Relaxed structures: Cmcm ZrSi(010) on Fm-3m MgO(100)

5 cells of ZrSi(010) on 8 of MgO(100), with [201] along [001]; the film is strained by −0.2% and −0.5% in the plane and +0.3% along its normal. The learned potential PET-MAD placed the film on the substrate, for up to three pairs of terminations. DFT then relaxed up to 6 Å on each side of the interface, with the rest of the substrate held and the rest of the film rigid, and the same atoms of each slab alone.

The interface (72 Mg, 72 O, 30 Si and 30 Zr atoms), relaxed in r2SCAN+rVV10:
204
Lattice="5.9181 5.9181 0 -5.9181 5.9181 0 0 0 46.08" pbc="T T F"
O 1.477 1.479 6.594
Mg -0.003 2.959 6.61
Mg 2.956 2.959 6.61
O -1.482 4.438 6.594
O 1.477 4.438 6.594
O 4.436 4.438 6.594
Mg -2.962 5.918 6.61
Mg -0.003 5.918 6.61
Mg 2.956 5.918 6.61
Mg 5.915 5.918 6.61
O -1.482 7.397 6.594
O 1.477 7.398 6.594
O 4.436 7.397 6.594
Mg -0.003 8.877 6.61
Mg 2.956 8.877 6.61
O 1.477 10.357 6.594
Mg 1.477 1.479 8.698
O -0.003 2.958 8.717
O 2.956 2.959 8.717
Mg -1.482 4.439 8.698
Mg 1.477 4.439 8.698
Mg 4.436 4.439 8.698
O -2.962 5.918 8.717
O -0.003 5.918 8.717
O 2.956 5.918 8.717
O 5.915 5.918 8.717
Mg -1.482 7.397 8.698
Mg 1.477 7.397 8.698
Mg 4.436 7.397 8.698
O -0.003 8.877 8.717
O 2.956 8.877 8.717
Mg 1.477 10.357 8.698
O 1.478 1.479 10.81
Mg -0.002 2.959 10.793
Mg 2.957 2.959 10.793
O -1.481 4.438 10.81
O 1.478 4.438 10.81
O 4.437 4.438 10.81
Mg -2.961 5.918 10.793
Mg -0.002 5.918 10.793
Mg 2.957 5.918 10.793
Mg 5.916 5.918 10.793
O -1.481 7.397 10.81
O 1.478 7.397 10.81
O 4.437 7.397 10.81
Mg -0.002 8.877 10.793
Mg 2.957 8.877 10.793
O 1.478 10.356 10.81
O 0 0 12.893
Mg -1.48 1.48 12.893
Mg 1.48 1.48 12.893
O -2.959 2.959 12.893
O 0 2.959 12.893
O 2.959 2.959 12.893
Mg -4.439 4.439 12.893
Mg -1.48 4.439 12.893
Mg 1.479 4.439 12.893
Mg 4.439 4.439 12.893
O -2.959 5.918 12.893
O 0 5.918 12.893
O 2.959 5.918 12.893
Mg -1.48 7.398 12.893
Mg 1.479 7.398 12.893
O 0 8.877 12.893
Mg 0 0 14.985
O -1.48 1.48 14.985
O 1.48 1.48 14.985
Mg -2.959 2.959 14.985
Mg 0 2.959 14.985
Mg 2.959 2.959 14.985
O -4.439 4.439 14.985
O -1.48 4.439 14.985
O 1.479 4.439 14.985
O 4.439 4.439 14.985
Mg -2.959 5.918 14.985
Mg 0 5.918 14.985
Mg 2.959 5.918 14.985
O -1.48 7.398 14.985
O 1.479 7.398 14.985
Mg 0 8.877 14.985
O 0 0 17.078
Mg -1.48 1.48 17.078
Mg 1.48 1.48 17.078
O -2.959 2.959 17.078
O 0 2.959 17.078
O 2.959 2.959 17.078
Mg -4.439 4.439 17.078
Mg -1.48 4.439 17.078
Mg 1.479 4.439 17.078
Mg 4.439 4.439 17.078
O -2.959 5.918 17.078
O 0 5.918 17.078
O 2.959 5.918 17.078
Mg -1.48 7.398 17.078
Mg 1.479 7.398 17.078
O 0 8.877 17.078
O 1.48 1.479 19.186
Mg -2.957 2.958 19.182
Mg 0.001 2.961 19.182
Mg 2.954 2.956 19.176
O -1.479 4.439 19.17
O 1.488 4.441 19.181
O 4.439 4.438 19.16
Mg -5.913 5.921 19.176
Mg -2.96 5.917 19.182
Mg -0.001 5.919 19.182
Mg 2.956 5.923 19.176
O -1.482 7.406 19.181
O 1.48 7.397 19.187
O 4.441 7.389 19.181
Mg 0.003 8.872 19.176
O 1.471 10.354 19.181
Mg 4.439 4.438 21.185
Mg 1.48 1.48 21.291
O 0.009 2.959 21.26
O 2.986 2.992 21.314
Mg -1.479 4.439 21.262
Mg 1.49 4.446 21.298
O -2.967 5.918 21.26
O 0.001 5.927 21.261
O 2.992 5.892 21.315
Mg -1.487 7.407 21.298
Mg 1.48 7.397 21.293
Mg 4.446 7.387 21.298
O -0.033 8.903 21.315
O 2.959 8.868 21.261
Mg 1.47 10.35 21.298
O -0.026 11.803 21.314
O 1.479 1.48 23.348
O -1.479 4.438 23.334
O -1.457 1.482 23.371
Mg -2.932 2.954 23.359
Mg 0.005 2.985 23.358
O 1.477 4.46 23.371
Mg -2.964 5.891 23.357
Mg -0.027 5.923 23.36
O -1.502 7.394 23.372
O 1.48 7.398 23.352
O 1.483 10.335 23.369
Mg 0.048 0.048 23.471
Mg 2.911 5.965 23.474
Mg -3.007 8.828 23.472
Mg 0.049 8.83 23.473
O -1.477 10.355 23.989
Zr -1.474 10.354 26.108
Si 2.045 3.214 26.363
Si -1.473 4.434 26.376
Si -4.992 5.655 26.361
Si 3.222 6.828 26.368
Si -0.25 7.961 26.368
Zr -0.332 2.038 26.947
Zr -2.614 6.831 26.947
Zr 0.925 5.583 26.958
Zr 2.047 9.204 26.96
Zr 2.064 3.253 29.099
Zr -1.473 4.434 29.129
Zr -5.009 5.615 29.099
Zr 3.254 6.814 29.099
Zr -0.281 7.973 29.099
Si -0.291 2.062 29.712
Si 0.897 5.615 29.714
Si -2.655 6.806 29.712
Si 2.075 9.171 29.714
Si -1.473 10.352 29.678
Si -2.065 2.659 31.288
Si 2.67 5.026 31.288
Si -0.881 6.21 31.288
Si -4.432 7.393 31.288
Si 0.303 9.76 31.288
Zr 0.303 3.842 31.965
Zr -3.248 5.026 31.965
Zr 5.037 6.21 31.965
Zr 1.487 7.393 31.965
Zr -2.064 8.577 31.965
Zr -2.065 2.658 34.044
Zr 2.67 5.025 34.044
Zr -0.881 6.209 34.044
Zr -4.432 7.393 34.044
Zr 0.303 9.76 34.044
Si 0.303 3.842 34.723
Si -3.248 5.025 34.723
Si 5.037 6.209 34.723
Si 1.486 7.393 34.723
Si -2.065 8.576 34.723
Si 2.078 3.251 36.282
Si -1.473 4.435 36.282
Si -5.024 5.619 36.282
Si 3.262 6.802 36.282
Si -0.289 7.986 36.282
Zr -0.288 2.067 36.889
Zr 0.896 5.618 36.889
Zr -2.655 6.801 36.889
Zr 2.079 9.169 36.889
Zr -1.472 10.352 36.889
Zr 2.079 3.25 39.071
Zr -1.472 4.433 39.071
Zr -5.022 5.617 39.071
Zr 3.263 6.801 39.071
Zr -0.288 7.984 39.071
Si -0.288 2.066 39.591
Si 0.895 5.617 39.591
Si -2.655 6.8 39.591
Si 2.079 9.168 39.591
Si -1.472 10.351 39.591

The strained slab of Cmcm ZrSi(010) alone (30 Si and 30 Zr atoms), relaxed in r2SCAN+rVV10:
60
Lattice="5.9181 5.9181 0 -5.9181 5.9181 0 0 0 26.88" pbc="T T F"
Si 2.086 3.244 6.826
Si -1.464 4.428 6.826
Si -5.015 5.611 6.826
Si 3.27 6.795 6.826
Si -0.281 7.979 6.826
Zr -0.281 2.061 7.345
Zr 0.903 5.611 7.345
Zr -2.648 6.795 7.345
Zr 2.086 9.162 7.345
Zr -1.464 10.346 7.345
Zr 2.086 3.244 9.545
Zr -1.465 4.428 9.545
Zr -5.016 5.612 9.545
Zr 3.27 6.795 9.545
Zr -0.281 7.979 9.545
Si -0.281 2.061 10.142
Si 0.902 5.612 10.142
Si -2.648 6.795 10.142
Si 2.086 9.163 10.142
Si -1.465 10.346 10.142
Si -2.057 2.653 11.723
Si 2.678 5.02 11.723
Si -0.873 6.204 11.723
Si -4.424 7.387 11.723
Si 0.31 9.754 11.723
Zr 0.311 3.836 12.4
Zr -3.24 5.02 12.4
Zr 5.045 6.204 12.4
Zr 1.494 7.387 12.4
Zr -2.057 8.571 12.4
Zr -2.057 2.652 14.479
Zr 2.678 5.019 14.479
Zr -0.873 6.203 14.479
Zr -4.424 7.387 14.479
Zr 0.31 9.754 14.479
Si 0.311 3.836 15.158
Si -3.24 5.019 15.158
Si 5.045 6.203 15.158
Si 1.494 7.386 15.158
Si -2.057 8.57 15.158
Si 2.086 3.245 16.717
Si -1.465 4.429 16.717
Si -5.016 5.613 16.717
Si 3.269 6.796 16.717
Si -0.281 7.98 16.717
Zr -0.28 2.061 17.324
Zr 0.903 5.612 17.324
Zr -2.647 6.795 17.324
Zr 2.087 9.163 17.324
Zr -1.464 10.346 17.324
Zr 2.087 3.244 19.506
Zr -1.464 4.427 19.506
Zr -5.015 5.611 19.506
Zr 3.271 6.795 19.506
Zr -0.28 7.978 19.506
Si -0.28 2.06 20.026
Si 0.903 5.611 20.026
Si -2.648 6.794 20.026
Si 2.087 9.162 20.026
Si -1.464 10.345 20.026
